Relaxed crystal structures

La2CoGaO6 (P21/m), relaxed in r2SCAN+U:
{"group": "P2_1/m", "cell": {"a": 5.428, "b": 7.636, "c": 5.489, "beta": 90.04}, "sites": [["La", "2e", 0.0059, 0.25, 0.4937], ["La", "2e", 0.508, 0.25, 0.0015], ["Co", "2a", 0, 0, 0], ["Ga", "2d", 0.5, 0, 0.5], ["O", "2e", 0.5009, 0.25, 0.5576], ["O", "2e", 0.9934, 0.25, 0.9292], ["O", "4f", 0.239, 0.5327, 0.7461], ["O", "4f", 0.2554, 0.0352, 0.2376]]}

CaLaCoO4 (Cmmm), relaxed in r2SCAN+U:
{"group": "Cmmm", "cell": {"a": 5.333, "b": 12.048, "c": 5.281}, "sites": [["Ca", "4i", 0, 0.3634, 0], ["La", "4j", 0, 0.1417, 0.5], ["Co", "2a", 0, 0, 0], ["Co", "2c", 0.5, 0, 0.5], ["O", "4i", 0, 0.165, 0], ["O", "4j", 0, 0.3373, 0.5], ["O", "8o", 0.2497, 0, 0.2507]]}

LaCoO3 (P-1), relaxed in r2SCAN+U:
{"group": "P-1", "cell": {"a": 5.454, "b": 5.45, "c": 10.937, "alpha": 89.5, "beta": 120.82, "gamma": 119.66}, "sites": [["La", "2i", 0.4987, 0.2507, 0.3764], ["La", "2i", 0.5065, 0.2565, 0.8733], ["Co", "1a", 0, 0, 0], ["Co", "1b", 0, 0, 0.5], ["Co", "2i", -0.007, 0.4926, 0.2487], ["O", "2i", 0.0649, 0.8178, 0.8687], ["O", "2i", 0.0637, 0.8023, 0.373], ["O", "2i", 0.0208, 0.3085, 0.8959], ["O", "2i", -0.0042, 0.2752, 0.3916], ["O", "2i", 0.5068, 0.733, 0.8551], ["O", "2i", 0.4831, 0.7005, 0.3541]]}

SrLaCoO4 (Cmcm), relaxed in r2SCAN+U:
{"group": "Cmcm", "cell": {"a": 5.366, "b": 12.32, "c": 5.379}, "sites": [["Co", "4c", 0, 0.2501, 0.25], ["La", "4c", 0, 0.6141, 0.25], ["Sr", "4c", 0, 0.8933, 0.25], ["O", "4c", 0, 0.4162, 0.25], ["O", "4c", 0, 0.0931, 0.25], ["O", "8d", 0.25, 0.25, 0]]}
